Relaxed structures from a DFT study of Mo substituting for Si at the Σ11 (113)[1-10] symmetric tilt grain boundary in fluorite CoSi2

They can include metastable forms and reference structures, such as a clean host or a free molecule. Learned potentials proposed many of the starting structures, and made any amorphous part.

A slab (Co60MoSi119, net moment 1.3 μB), relaxed in r2SCAN with the first 26 atoms held:
180
Lattice="9.3966 6.233 0 -5.638 6.233 0 0 0 36.9" pbc="T T F"
Si 1.898 6.158 16.86
Si 3.777 12.391 16.86
Si -1.894 6.297 16.988
Si 5.623 6.297 16.988
Co -0.006 2.196 17.152
Co 1.874 8.429 17.152
Si -3.769 4.502 17.34
Si 3.748 4.502 17.34
Si -0.004 4.662 17.339
Si 1.875 10.895 17.339
Co -3.834 6.801 18.39
Co 3.683 6.801 18.39
Co 0.057 6.857 18.439
Co 7.574 6.857 18.439
Si -1.757 2.994 18.504
Si 1.75 2.966 18.503
Si 0.123 9.226 18.504
Si 3.63 9.199 18.503
Si -3.775 4.689 19.567
Si 3.742 4.689 19.567
Si 0.009 4.753 19.599
Si 1.889 10.986 19.599
Si -1.894 6.41 19.857
Si 5.624 6.41 19.857
Si 0.006 0.122 19.954
Si 1.886 6.355 19.954
Si -0.045 3.308 6.502
Si 1.834 9.541 6.502
Co 0.044 5.592 6.836
Co 7.561 5.593 6.836
Si 0.108 7.9 7.226
Si 7.625 7.9 7.226
Si 1.734 1.738 7.258
Si 3.613 7.971 7.258
Si -1.783 6.137 7.972
Si 5.734 6.137 7.972
Si -5.604 6.228 7.971
Si 1.914 6.227 7.971
Co -1.922 8.365 8.243
Co 5.595 8.365 8.242
Co -0.018 2.237 8.615
Co 1.861 8.47 8.614
Si -3.781 4.382 8.699
Si 3.737 4.382 8.698
Si 0.026 4.477 8.771
Si 1.905 10.711 8.771
Si -1.976 2.723 9.588
Si 1.931 2.734 9.623
Si -0.096 8.956 9.588
Si 3.81 8.967 9.623
Co -1.923 5.003 9.905
Co 1.918 5.003 9.946
Co 5.594 5.003 9.906
Co 3.797 11.236 9.946
Si -1.896 7.275 10.334
Si 5.621 7.275 10.334
Si -0.006 0.995 10.457
Si 1.873 7.229 10.457
Si -0.017 5.571 11.12
Si 7.501 5.571 11.12
Si -3.75 5.572 11.176
Si 3.768 5.572 11.176
Co 1.9 1.593 11.616
Co -0.039 7.819 11.598
Co 3.779 7.826 11.616
Co 7.478 7.818 11.599
Si -1.896 3.874 11.955
Si 1.89 3.88 11.966
Si 5.622 3.873 11.955
Si 3.769 10.113 11.966
Si -0.014 2.16 12.794
Si -1.883 8.397 12.834
Si 1.866 8.393 12.794
Si 5.634 8.397 12.834
Co -0.008 4.467 13.11
Co 1.872 10.7 13.11
Co -3.758 4.453 13.177
Co 3.759 4.452 13.177
Si -3.767 6.714 13.621
Si 0 6.716 13.613
Si 3.751 6.714 13.621
Si 7.517 6.716 13.614
Si -1.875 5.024 14.346
Si 1.865 5.026 14.338
Si 5.642 5.025 14.346
Si 3.744 11.259 14.339
Co -0.007 1.048 14.875
Co -1.88 7.261 14.884
Co 1.873 7.281 14.874
Co 5.637 7.261 14.885
Si 3.762 3.315 15.136
Si -0.011 3.357 15.059
Si 5.642 9.548 15.135
Si 1.868 9.59 15.059
Si 1.946 1.595 16.057
Si 3.825 7.828 16.057
Si 7.436 7.85 16.076
Si -0.082 7.85 16.076
Co -1.856 3.929 16.4
Co 1.845 3.88 16.38
Co 5.661 3.929 16.4
Co 3.724 10.113 16.381
Co 1.869 4.016 20.518
Co -1.875 4.079 20.498
Co 5.641 4.077 20.498
Co 3.748 10.246 20.518
Si 1.88 1.737 20.767
Si -0.009 7.998 20.757
Si 3.754 7.97 20.763
Si 7.514 7.998 20.752
Si -0.012 3.446 21.739
Si 3.764 3.462 21.745
Si 1.865 9.687 21.748
Si 5.645 9.69 21.738
Co -1.879 7.417 21.947
Co 5.641 7.41 21.92
Co -0.005 1.177 21.953
Co 1.866 7.413 21.959
Si -1.889 5.17 22.514
Si 1.884 5.158 22.509
Si 5.628 5.168 22.518
Si 3.75 11.394 22.51
Si 3.767 6.844 23.183
Si -3.766 6.854 23.219
Si -0.008 6.867 23.232
Si 7.512 6.856 23.22
Co -3.764 4.594 23.714
Co 0.001 4.587 23.694
Co 3.757 4.589 23.732
Co 1.865 10.828 23.715
Si -0.012 2.291 24.016
Si -1.887 8.529 24.034
Si 1.857 8.534 24.021
Si 5.646 8.52 24.01
Si -1.887 4.01 24.887
Si 1.881 4.014 24.91
Si 5.638 4.022 24.91
Si 3.75 10.247 24.873
Co 3.757 7.944 25.183
Co 7.531 7.968 25.24
Co 1.83 1.729 25.251
Co -0.004 7.963 25.296
Si 0.026 5.678 25.607
Si -3.782 5.692 25.701
Si 3.755 5.697 25.718
Si 7.541 5.727 25.688
Si -1.98 7.405 26.357
Si 1.971 7.394 26.395
Si 5.636 7.425 26.414
Si -0.029 1.169 26.52
Co -1.83 5.156 26.887
Co 5.675 5.213 26.94
Co 3.734 11.367 26.933
Co 1.852 5.113 26.963
Si 3.73 9.066 27.144
Si 1.855 2.81 27.24
Si -1.882 2.864 27.243
Si -0.005 9.252 27.287
Mo -0.024 6.89 27.862
Si -3.693 4.596 28.015
Si 3.798 4.607 28.06
Si 1.841 10.794 28.139
Si -0.065 4.454 28.245
Co 5.58 8.595 28.341
Co 1.934 8.537 28.434
Co -1.896 8.518 28.483
Co -0.054 2.265 28.604
Si 9.347 6.269 28.947
Si 5.667 6.331 28.99
Si -2.015 6.224 29.114
Co 3.777 10.171 29.217
Co 1.929 3.887 29.28
Si 1.854 6.236 29.252
Si 7.377 8.02 29.598
Si 1.86 1.642 29.724
Si 3.786 7.92 29.66
Co -3.866 5.62 30.021
Co 3.786 5.663 30.03
Si 3.904 3.486 30.383
Si 5.764 9.679 30.444

A slab (Co60MoSi119, net moment 2.6 μB), relaxed in r2SCAN with the first 26 atoms held:
180
Lattice="9.3966 6.233 0 -5.638 6.233 0 0 0 36.9" pbc="T T F"
Si 1.898 6.158 16.86
Si 3.777 12.391 16.86
Si -1.894 6.297 16.988
Si 5.623 6.297 16.988
Co -0.006 2.196 17.152
Co 1.874 8.429 17.152
Si -3.769 4.502 17.34
Si 3.748 4.502 17.34
Si -0.004 4.662 17.339
Si 1.875 10.895 17.339
Co -3.834 6.801 18.39
Co 3.683 6.801 18.39
Co 0.057 6.857 18.439
Co 7.574 6.857 18.439
Si -1.757 2.994 18.504
Si 1.75 2.966 18.503
Si 0.123 9.226 18.504
Si 3.63 9.199 18.503
Si -3.775 4.689 19.567
Si 3.742 4.689 19.567
Si 0.009 4.753 19.599
Si 1.889 10.986 19.599
Si -1.894 6.41 19.857
Si 5.624 6.41 19.857
Si 0.006 0.122 19.954
Si 1.886 6.355 19.954
Si -0.03 3.21 6.493
Co 7.597 5.672 6.79
Co -0.005 5.443 6.858
Si -0.026 7.671 7.066
Si 7.596 7.948 7.24
Si 1.726 1.676 7.278
Si 3.733 7.895 7.339
Mo 5.675 3.864 7.463
Si 5.638 6.274 7.845
Si -1.817 6.113 7.993
Si 1.828 6.147 7.951
Si -5.546 6.189 7.971
Co -1.944 8.349 8.257
Co 1.857 8.406 8.31
Co 5.62 8.433 8.331
Co -0.028 2.168 8.644
Si 3.59 4.427 8.59
Si 2.041 10.678 8.732
Si -3.763 4.425 8.758
Si 0.003 4.398 8.825
Si -1.942 2.744 9.641
Si 1.911 2.729 9.637
Si -0.065 8.885 9.605
Si 3.75 8.964 9.609
Co 5.616 4.995 9.843
Co -1.908 5.021 9.96
Co 1.93 5.026 9.958
Co 3.771 11.232 9.982
Si -1.912 7.282 10.349
Si 1.882 7.29 10.345
Si 5.621 7.269 10.354
Si 0 0.99 10.503
Si 0.005 5.582 11.134
Si 7.471 5.569 11.12
Si -3.76 5.569 11.193
Si 3.798 5.576 11.156
Co 1.901 1.595 11.639
Co -0.009 7.848 11.562
Co 3.753 7.827 11.591
Co 7.472 7.813 11.618
Si 5.629 3.905 11.93
Si -1.896 3.87 11.983
Si 1.888 3.88 11.974
Si 3.766 10.104 11.983
Si -0.015 2.165 12.807
Si -1.867 8.399 12.825
Si 1.871 8.397 12.79
Si 5.616 8.392 12.827
Co -0.003 4.472 13.121
Co 1.867 10.705 13.114
Co -3.761 4.446 13.19
Co 3.766 4.46 13.165
Si -3.761 6.711 13.632
Si 0.002 6.724 13.588
Si 3.745 6.721 13.604
Si 7.514 6.714 13.627
Si 1.873 5.031 14.336
Si 5.641 5.027 14.347
Si 3.741 11.259 14.344
Si -1.873 5.03 14.354
Co -0.005 1.045 14.879
Co -1.871 7.267 14.881
Co 1.867 7.281 14.87
Co 5.629 7.261 14.883
Si 3.766 3.318 15.129
Si -0.01 3.357 15.065
Si 5.638 9.543 15.142
Si 1.867 9.588 15.057
Si 1.95 1.595 16.059
Si -0.08 7.849 16.081
Si 3.819 7.827 16.055
Si 7.433 7.849 16.075
Co -1.857 3.927 16.4
Co 1.847 3.879 16.378
Co 5.661 3.929 16.4
Co 3.723 10.112 16.384
Co 1.869 4.016 20.518
Co -1.876 4.079 20.499
Co 5.64 4.078 20.499
Co 3.748 10.249 20.518
Si 1.879 1.738 20.76
Si -0.006 7.999 20.757
Si 3.758 7.971 20.759
Si 7.511 8 20.757
Si -0.013 3.453 21.745
Si 3.764 3.459 21.744
Si 1.867 9.686 21.745
Si 5.643 9.692 21.744
Co -0.004 1.18 21.949
Co -1.882 7.415 21.931
Co 1.876 7.414 21.95
Co 5.636 7.415 21.93
Si -1.887 5.171 22.521
Si 1.877 5.164 22.509
Si 5.63 5.171 22.52
Si 3.756 11.397 22.509
Si -3.758 6.849 23.203
Si 3.76 6.849 23.203
Si -0.006 6.861 23.22
Si 7.511 6.861 23.22
Co -3.765 4.593 23.724
Co -0.001 4.601 23.704
Co 3.752 4.593 23.724
Co 1.878 10.835 23.704
Si -0.01 2.302 24.013
Si -1.891 8.521 24.03
Si 1.87 8.535 24.013
Si 5.626 8.521 24.029
Si -1.874 4.027 24.89
Si 1.869 4.009 24.887
Si 5.643 4.027 24.889
Si 3.748 10.242 24.887
Co 1.843 1.705 25.224
Co 3.723 7.938 25.224
Co 0.012 7.976 25.238
Co 7.529 7.976 25.238
Si -3.77 5.705 25.711
Si 0.033 5.728 25.675
Si 3.747 5.705 25.711
Si 7.55 5.728 25.675
Si -1.886 7.408 26.418
Si 5.631 7.408 26.418
Si -0.024 1.167 26.505
Si 1.856 7.4 26.505
Co 1.842 5.126 26.946
Co -1.815 5.177 26.904
Co 5.702 5.177 26.903
Co 3.721 11.358 26.947
Si 1.808 2.824 27.175
Si -1.876 2.875 27.232
Si 0.004 9.108 27.232
Si 3.688 9.057 27.175
Si -3.681 4.613 28.012
Si 3.836 4.613 28.012
Si -0.068 4.551 28.166
Si 1.812 10.784 28.166
Co -1.944 8.599 28.337
Co 5.573 8.599 28.337
Co -0.043 2.299 28.575
Co 1.837 8.532 28.575
Si 0.011 0.061 28.933
Si -1.862 6.331 28.938
Si 1.89 6.294 28.933
Si 5.656 6.331 28.937
Co 1.913 3.967 29.229
Co 3.792 10.201 29.23
Si 1.911 1.695 29.65
Si 3.79 7.927 29.65
Si -0.124 8.047 29.569
Si 7.393 8.046 29.569
Co -3.761 5.688 29.964
Co 3.756 5.687 29.964
Si 3.923 3.505 30.415
Si 5.802 9.738 30.415

A slab (Co60MoSi119, net moment 1.2 μB), relaxed in r2SCAN with the first 26 atoms held:
180
Lattice="9.3966 6.233 0 -5.638 6.233 0 0 0 36.9" pbc="T T F"
Si 1.898 6.158 16.86
Si 3.777 12.391 16.86
Si -1.894 6.297 16.988
Si 5.623 6.297 16.988
Co -0.006 2.196 17.152
Co 1.874 8.429 17.152
Si -3.769 4.502 17.34
Si 3.748 4.502 17.34
Si -0.004 4.662 17.339
Si 1.875 10.895 17.339
Co -3.834 6.801 18.39
Co 3.683 6.801 18.39
Co 0.057 6.857 18.439
Co 7.574 6.857 18.439
Si -1.757 2.994 18.504
Si 1.75 2.966 18.503
Si 0.123 9.226 18.504
Si 3.63 9.199 18.503
Si -3.775 4.689 19.567
Si 3.742 4.689 19.567
Si 0.009 4.753 19.599
Si 1.889 10.986 19.599
Si -1.894 6.41 19.857
Si 5.624 6.41 19.857
Si 0.006 0.122 19.954
Si 1.886 6.355 19.954
Si -0.131 3.301 6.497
Si 1.893 9.481 6.509
Co 7.617 5.519 6.823
Co -0.07 5.56 6.842
Si 1.778 1.835 7.234
Si 7.571 7.819 7.228
Si 0.106 7.889 7.186
Si 3.691 7.85 7.343
Si 5.699 6.129 7.856
Si -1.889 6.088 7.988
Si 1.814 6.183 7.955
Si 3.794 12.38 7.978
Co -1.9 8.368 8.218
Co 5.636 8.38 8.313
Co -0.018 2.15 8.545
Mo 3.757 4.515 8.459
Co 1.89 8.398 8.582
Si -3.771 4.4 8.704
Si -0.023 4.425 8.786
Si 1.909 10.664 8.783
Si -0.076 8.954 9.542
Si -1.931 2.718 9.607
Si 1.923 2.726 9.585
Si 3.805 8.949 9.634
Co 1.901 4.979 9.918
Co 5.585 4.985 9.879
Co -1.917 4.997 9.96
Co 3.794 11.228 9.974
Si -1.886 7.271 10.324
Si 5.639 7.259 10.347
Si -0.01 0.995 10.45
Si 1.88 7.219 10.468
Si -0.007 5.566 11.13
Si 3.758 5.553 11.123
Si 7.49 5.558 11.114
Si -3.755 5.569 11.189
Co 1.905 1.606 11.594
Co -0.034 7.838 11.578
Co 3.782 7.809 11.626
Co 7.491 7.807 11.611
Si 5.636 3.888 11.945
Si -1.892 3.857 11.975
Si 1.873 3.887 11.962
Si 3.766 10.097 11.978
Si -0.004 2.16 12.796
Si -1.882 8.397 12.821
Si 1.87 8.393 12.793
Si 5.64 8.391 12.833
Co -0.009 4.464 13.127
Co 1.877 10.696 13.122
Co -3.759 4.448 13.186
Co 3.757 4.458 13.152
Si -3.764 6.717 13.608
Si 0.001 6.718 13.598
Si 3.752 6.712 13.627
Si 7.518 6.709 13.621
Si 1.867 5.024 14.339
Si 5.641 5.021 14.342
Si 3.749 11.258 14.346
Si -1.877 5.028 14.352
Co 0 1.045 14.872
Co -1.879 7.266 14.876
Co 1.87 7.278 14.872
Co 5.637 7.257 14.888
Si 3.762 3.321 15.126
Si -0.01 3.353 15.066
Si 5.642 9.542 15.141
Si 1.869 9.586 15.063
Si 1.947 1.595 16.054
Si 3.823 7.827 16.057
Si 7.439 7.848 16.073
Si -0.083 7.852 16.072
Co -1.857 3.929 16.401
Co 1.847 3.878 16.381
Co 5.66 3.93 16.398
Co 3.725 10.111 16.383
Co 1.869 4.016 20.518
Co -1.876 4.079 20.5
Co 5.641 4.079 20.499
Co 3.748 10.249 20.518
Si 1.879 1.737 20.758
Si -0.006 8 20.758
Si 3.758 7.971 20.758
Si 7.512 8 20.758
Si -0.013 3.454 21.746
Si 3.764 3.46 21.745
Si 1.866 9.687 21.746
Si 5.644 9.693 21.745
Co -0.004 1.181 21.95
Co -1.881 7.415 21.93
Co 1.876 7.413 21.95
Co 5.636 7.415 21.93
Si -1.888 5.171 22.521
Si 1.877 5.164 22.509
Si 5.63 5.171 22.52
Si 3.756 11.397 22.509
Si -3.757 6.849 23.203
Si 3.76 6.849 23.203
Si -0.006 6.862 23.221
Si 7.511 6.862 23.221
Co -3.765 4.594 23.725
Co -0.001 4.602 23.704
Co 3.753 4.594 23.724
Co 1.878 10.835 23.704
Si -0.01 2.302 24.013
Si -1.891 8.522 24.03
Si 1.87 8.535 24.013
Si 5.626 8.521 24.029
Si -1.874 4.028 24.89
Si 1.869 4.01 24.887
Si 5.643 4.028 24.89
Si 3.748 10.243 24.887
Co 1.844 1.705 25.224
Co 3.723 7.938 25.225
Co 0.012 7.977 25.238
Co 7.529 7.977 25.238
Si -3.77 5.706 25.711
Si 0.033 5.729 25.675
Si 3.747 5.706 25.711
Si 7.55 5.729 25.675
Si -1.886 7.408 26.418
Si 5.632 7.408 26.418
Si -0.024 1.168 26.505
Si 1.856 7.401 26.505
Co 1.842 5.126 26.947
Co -1.815 5.178 26.904
Co 5.702 5.178 26.904
Co 3.721 11.36 26.947
Si 1.808 2.825 27.176
Si -1.876 2.876 27.232
Si 0.004 9.109 27.232
Si 3.688 9.058 27.176
Si -3.681 4.613 28.012
Si 3.836 4.613 28.012
Si -0.068 4.552 28.167
Si 1.812 10.785 28.167
Co -1.944 8.6 28.338
Co 5.573 8.6 28.337
Co -0.043 2.3 28.575
Co 1.837 8.533 28.575
Si 0.01 0.061 28.933
Si -1.862 6.332 28.938
Si 1.89 6.294 28.933
Si 5.656 6.332 28.938
Co 1.913 3.968 29.23
Co 3.792 10.201 29.23
Si -0.124 8.048 29.569
Si 7.393 8.047 29.569
Si 1.911 1.695 29.65
Si 3.791 7.929 29.65
Co -3.762 5.688 29.964
Co 3.756 5.688 29.964
Si 3.923 3.506 30.415
Si 5.802 9.739 30.415

A slab (Co60MoSi119), relaxed in r2SCAN with the first 26 atoms held:
180
Lattice="9.3966 6.233 0 -5.638 6.233 0 0 0 36.9" pbc="T T F"
Si 1.898 6.158 16.86
Si 3.777 12.391 16.86
Si -1.894 6.297 16.988
Si 5.623 6.297 16.988
Co -0.006 2.196 17.152
Co 1.874 8.429 17.152
Si -3.769 4.502 17.34
Si 3.748 4.502 17.34
Si -0.004 4.662 17.339
Si 1.875 10.895 17.339
Co -3.834 6.801 18.39
Co 3.683 6.801 18.39
Co 0.057 6.857 18.439
Co 7.574 6.857 18.439
Si -1.757 2.994 18.504
Si 1.75 2.966 18.503
Si 0.123 9.226 18.504
Si 3.63 9.199 18.503
Si -3.775 4.689 19.567
Si 3.742 4.689 19.567
Si 0.009 4.753 19.599
Si 1.889 10.986 19.599
Si -1.894 6.41 19.857
Si 5.624 6.41 19.857
Si 0.006 0.122 19.954
Si 1.886 6.355 19.954
Si -0.403 3.452 6.522
Si 1.764 9.525 6.476
Co 7.363 5.541 6.789
Co 0.093 5.57 6.813
Si 0.08 7.902 7.249
Si 7.501 7.873 7.151
Si 3.621 8.012 7.244
Si -1.752 6.132 7.731
Si 9.18 6.165 7.8
Si 1.958 6.209 7.9
Si 5.572 6.069 7.992
Co 5.58 8.323 8.253
Co -0.003 2.212 8.383
Co -1.846 8.415 8.386
Co 1.874 8.451 8.575
Si -3.758 4.255 8.671
Si 3.79 4.433 8.712
Si 0.01 4.481 8.777
Si 1.862 10.693 8.774
Mo -3.775 6.689 8.939
Si -1.911 2.72 9.531
Si 1.888 2.871 9.526
Si -0.041 8.978 9.624
Si 3.783 8.976 9.631
Co -1.895 5.005 9.935
Co 1.918 5.056 9.925
Co 3.768 11.254 9.945
Co 5.617 5.008 9.995
Si 5.622 7.278 10.335
Si -0.1 1.051 10.445
Si -1.782 7.283 10.425
Si 1.881 7.268 10.451
Si 0.006 5.571 11.126
Si 7.507 5.564 11.143
Si -3.761 5.529 11.233
Si 3.762 5.583 11.187
Co 1.878 1.583 11.523
Co 0.002 7.825 11.643
Co 3.781 7.834 11.624
Co 7.481 7.846 11.576
Si -1.876 3.882 11.947
Si 1.889 3.874 11.937
Si 5.627 3.868 11.995
Si 3.754 10.113 11.959
Si 0 2.167 12.78
Si -1.9 8.393 12.812
Si 1.889 8.398 12.817
Si 5.64 8.39 12.827
Co 0.008 4.459 13.111
Co 1.88 10.705 13.133
Co -3.759 4.443 13.181
Co 3.744 4.441 13.178
Si -3.766 6.728 13.588
Si 0.007 6.707 13.633
Si 3.754 6.711 13.622
Si 7.515 6.727 13.6
Si -1.867 5.021 14.343
Si 1.867 5.025 14.346
Si 3.749 11.264 14.349
Si 5.638 5.025 14.351
Co 0.004 1.053 14.859
Co -1.89 7.262 14.87
Co 1.877 7.276 14.884
Co 5.639 7.262 14.884
Si 3.758 3.311 15.137
Si -0.008 3.358 15.061
Si 5.643 9.544 15.139
Si 1.87 9.588 15.07
Si 1.945 1.594 16.06
Si -0.086 7.848 16.073
Si 3.829 7.827 16.063
Si 7.441 7.849 16.068
Co -1.857 3.931 16.396
Co 1.846 3.878 16.385
Co 5.659 3.926 16.4
Co 3.726 10.113 16.382
Co 1.869 4.016 20.518
Co -1.877 4.078 20.499
Co 5.641 4.079 20.499
Co 3.748 10.248 20.518
Si 1.878 1.737 20.758
Si -0.006 8 20.758
Si 3.757 7.97 20.759
Si 7.512 7.999 20.757
Si -0.013 3.453 21.745
Si 3.764 3.46 21.745
Si 1.866 9.686 21.745
Si 5.643 9.693 21.745
Co -0.004 1.18 21.95
Co -1.882 7.415 21.93
Co 1.875 7.413 21.95
Co 5.636 7.415 21.93
Si -1.888 5.171 22.52
Si 1.877 5.164 22.509
Si 5.63 5.171 22.52
Si 3.756 11.397 22.509
Si -3.758 6.849 23.203
Si 3.759 6.849 23.203
Si -0.007 6.862 23.221
Si 7.51 6.862 23.22
Co -3.765 4.594 23.724
Co -0.002 4.602 23.703
Co 3.752 4.594 23.724
Co 1.878 10.835 23.704
Si -0.01 2.302 24.013
Si -1.892 8.522 24.029
Si 1.869 8.535 24.013
Si 5.626 8.522 24.029
Si -1.874 4.028 24.89
Si 1.868 4.01 24.886
Si 5.643 4.028 24.89
Si 3.748 10.243 24.887
Co 1.844 1.705 25.225
Co 3.723 7.938 25.225
Co 0.011 7.976 25.238
Co 7.529 7.976 25.238
Si -3.77 5.706 25.711
Si 0.033 5.729 25.674
Si 3.747 5.706 25.711
Si 7.55 5.729 25.675
Si -1.886 7.408 26.418
Si 5.631 7.408 26.418
Si -0.024 1.167 26.504
Si 1.855 7.4 26.505
Co 1.841 5.126 26.945
Co -1.815 5.177 26.904
Co 5.702 5.177 26.904
Co 3.721 11.359 26.945
Si 1.808 2.824 27.177
Si -1.876 2.875 27.232
Si 0.004 9.108 27.232
Si 3.687 9.057 27.177
Si -3.681 4.614 28.015
Si 3.836 4.614 28.015
Si -0.068 4.55 28.167
Si 1.812 10.783 28.167
Co -1.944 8.599 28.337
Co 5.573 8.599 28.337
Co -0.043 2.297 28.575
Co 1.836 8.53 28.575
Si 0.012 0.06 28.933
Si -1.862 6.332 28.939
Si 1.891 6.293 28.933
Si 5.655 6.332 28.939
Co 1.912 3.968 29.231
Co 3.792 10.201 29.231
Si -0.124 8.045 29.567
Si 7.393 8.045 29.567
Si 1.912 1.696 29.654
Si 3.791 7.929 29.654
Co -3.76 5.688 29.97
Co 3.757 5.688 29.97
Si 3.923 3.504 30.416
Si 5.802 9.737 30.416

A slab (Co60MoSi119), relaxed in r2SCAN with the first 26 atoms held:
180
Lattice="9.3966 6.233 0 -5.638 6.233 0 0 0 36.9" pbc="T T F"
Si 1.898 6.158 16.86
Si 3.777 12.391 16.86
Si -1.894 6.297 16.988
Si 5.623 6.297 16.988
Co -0.006 2.196 17.152
Co 1.874 8.429 17.152
Si -3.769 4.502 17.34
Si 3.748 4.502 17.34
Si -0.004 4.662 17.339
Si 1.875 10.895 17.339
Co -3.834 6.801 18.39
Co 3.683 6.801 18.39
Co 0.057 6.857 18.439
Co 7.574 6.857 18.439
Si -1.757 2.994 18.504
Si 1.75 2.966 18.503
Si 0.123 9.226 18.504
Si 3.63 9.199 18.503
Si -3.775 4.689 19.567
Si 3.742 4.689 19.567
Si 0.009 4.753 19.599
Si 1.889 10.986 19.599
Si -1.894 6.41 19.857
Si 5.624 6.41 19.857
Si 0.006 0.122 19.954
Si 1.886 6.355 19.954
Si -0.131 3.303 6.497
Si 1.892 9.481 6.508
Co 7.618 5.518 6.823
Co -0.07 5.562 6.842
Si 1.777 1.836 7.234
Si 7.571 7.819 7.228
Si 0.106 7.89 7.185
Si 3.692 7.848 7.346
Si 5.7 6.128 7.856
Si -1.89 6.087 7.987
Si 1.814 6.182 7.954
Si 3.793 12.38 7.979
Co -1.901 8.367 8.217
Co 5.636 8.379 8.313
Co -0.019 2.151 8.546
Mo 3.758 4.515 8.457
Co 1.89 8.397 8.581
Si -3.771 4.4 8.704
Si -0.024 4.425 8.786
Si 1.91 10.664 8.784
Si -0.077 8.953 9.541
Si -1.932 2.718 9.607
Si 1.923 2.725 9.585
Si 3.805 8.949 9.635
Co 1.901 4.979 9.917
Co 5.585 4.985 9.879
Co -1.918 4.997 9.96
Co 3.794 11.227 9.974
Si -1.886 7.271 10.323
Si 5.639 7.258 10.348
Si -0.01 0.995 10.451
Si 1.879 7.219 10.468
Si -0.008 5.566 11.13
Si 3.758 5.553 11.122
Si 7.491 5.558 11.114
Si -3.755 5.569 11.189
Co 1.905 1.606 11.594
Co -0.034 7.838 11.578
Co 3.782 7.808 11.626
Co 7.491 7.807 11.612
Si 5.636 3.888 11.945
Si -1.892 3.857 11.974
Si 1.873 3.887 11.962
Si 3.766 10.096 11.979
Si -0.004 2.16 12.795
Si -1.882 8.397 12.821
Si 1.87 8.393 12.793
Si 5.639 8.391 12.833
Co -0.01 4.464 13.126
Co 1.877 10.696 13.122
Co -3.759 4.448 13.186
Co 3.757 4.458 13.152
Si -3.764 6.717 13.608
Si 0.001 6.718 13.598
Si 3.752 6.712 13.627
Si 7.518 6.709 13.621
Si 1.867 5.024 14.339
Si 5.641 5.021 14.342
Si 3.749 11.258 14.346
Si -1.877 5.028 14.352
Co 0 1.046 14.872
Co -1.879 7.266 14.876
Co 1.87 7.278 14.872
Co 5.637 7.257 14.888
Si 3.762 3.322 15.125
Si -0.01 3.353 15.066
Si 5.642 9.542 15.14
Si 1.869 9.586 15.063
Si 1.947 1.595 16.054
Si 3.823 7.827 16.057
Si 7.439 7.848 16.073
Si -0.083 7.852 16.072
Co -1.857 3.929 16.401
Co 1.847 3.879 16.381
Co 5.66 3.93 16.398
Co 3.725 10.111 16.383
Co 1.869 4.016 20.518
Co -1.876 4.079 20.499
Co 5.641 4.079 20.499
Co 3.748 10.249 20.518
Si 1.878 1.738 20.758
Si -0.006 8 20.758
Si 3.758 7.971 20.759
Si 7.511 8 20.758
Si -0.013 3.453 21.746
Si 3.764 3.46 21.745
Si 1.866 9.686 21.745
Si 5.644 9.693 21.745
Co -0.004 1.18 21.95
Co -1.882 7.415 21.93
Co 1.876 7.413 21.95
Co 5.636 7.415 21.93
Si -1.888 5.171 22.521
Si 1.877 5.164 22.509
Si 5.63 5.171 22.52
Si 3.756 11.397 22.509
Si -3.758 6.849 23.204
Si 3.76 6.849 23.203
Si -0.007 6.862 23.221
Si 7.511 6.862 23.221
Co -3.765 4.594 23.724
Co -0.002 4.602 23.704
Co 3.752 4.594 23.724
Co 1.878 10.835 23.704
Si -0.01 2.302 24.013
Si -1.891 8.522 24.03
Si 1.869 8.535 24.013
Si 5.626 8.522 24.03
Si -1.874 4.028 24.89
Si 1.869 4.01 24.887
Si 5.643 4.028 24.89
Si 3.748 10.243 24.887
Co 1.844 1.706 25.225
Co 3.723 7.938 25.225
Co 0.012 7.976 25.238
Co 7.529 7.976 25.238
Si -3.77 5.706 25.712
Si 0.033 5.729 25.675
Si 3.747 5.706 25.711
Si 7.55 5.729 25.675
Si -1.886 7.408 26.418
Si 5.631 7.408 26.418
Si -0.024 1.167 26.505
Si 1.855 7.4 26.505
Co 1.842 5.126 26.945
Co -1.815 5.177 26.904
Co 5.702 5.177 26.904
Co 3.721 11.359 26.945
Si 1.808 2.824 27.177
Si -1.876 2.875 27.232
Si 0.004 9.108 27.232
Si 3.687 9.057 27.177
Si -3.681 4.614 28.015
Si 3.836 4.614 28.015
Si -0.068 4.55 28.167
Si 1.812 10.783 28.167
Co -1.944 8.599 28.338
Co 5.573 8.599 28.337
Co -0.043 2.297 28.575
Co 1.836 8.53 28.575
Si 0.012 0.06 28.933
Si -1.862 6.332 28.939
Si 1.891 6.293 28.933
Si 5.655 6.332 28.939
Co 1.912 3.969 29.231
Co 3.792 10.202 29.231
Si -0.124 8.046 29.568
Si 7.394 8.046 29.568
Si 1.912 1.696 29.654
Si 3.791 7.93 29.654
Co -3.76 5.688 29.97
Co 3.757 5.689 29.97
Si 3.923 3.504 30.416
Si 5.802 9.737 30.416
